Relaxed crystal structures

Hf2Zr3N4 (P-3m1), relaxed in r2SCAN:
{"group": "P-3m1", "cell": {"a": 3.228, "c": 13.189}, "sites": [["Hf", "2d", "1/3", "2/3", 0.2013], ["Zr", "1a", 0, 0, 0], ["Zr", "2d", "1/3", "2/3", 0.5996], ["N", "2c", 0, 0, 0.2951], ["N", "2d", "1/3", "2/3", 0.8957]]}

Hf2Zr3N4 (C2/m), relaxed in r2SCAN:
{"group": "C2/m", "cell": {"a": 10.697, "b": 3.215, "c": 7.931, "beta": 119.38}, "sites": [["Hf", "4i", 0.2033, 0, 0.3029], ["Zr", "4i", 0.3955, 0, 0.1035], ["Zr", "2c", 0, 0, 0.5], ["N", "4i", 0.798, 0, 0.2052], ["N", "4i", 0.6069, 0, 0.4062]]}

HfZrAs (Pnma), relaxed in r2SCAN:
{"group": "Pnma", "cell": {"a": 7.198, "b": 3.666, "c": 8.883}, "sites": [["Hf", "4c", 0.1431, 0.25, 0.0633], ["Zr", "4c", 0.0287, 0.25, 0.6708], ["As", "4c", 0.2636, 0.25, 0.3555]]}

HfZrAs (Pnnm), relaxed in r2SCAN:
{"group": "Pnnm", "cell": {"a": 12.504, "b": 15.432, "c": 3.725}, "sites": [["Zr", "4g", 0.1539, 0.0224, 0], ["Zr", "4g", 0.0994, 0.2566, 0], ["Hf", "4g", 0.5848, 0.0741, 0], ["Hf", "4g", 0.4736, 0.3945, 0], ["Zr", "4g", 0.813, 0.2067, 0], ["Hf", "4g", 0.8865, 0.4184, 0], ["As", "4g", 0.442, 0.2107, 0], ["As", "4g", 0.243, 0.4127, 0], ["As", "4g", 0.6887, 0.3504, 0]]}
